Relaxed crystal structures

AgInTeS (I212121), relaxed in r2SCAN+rVV10:
{"group": "I2_12_12_1", "cell": {"a": 6.017, "b": 6.318, "c": 11.949}, "sites": [["Ag", "4c", 0, 0.25, 0.0927], ["In", "4c", 0, 0.25, 0.6194], ["Te", "4a", 0.7733, 0, 0.25], ["S", "4b", 0.25, 0.975, 0]]}
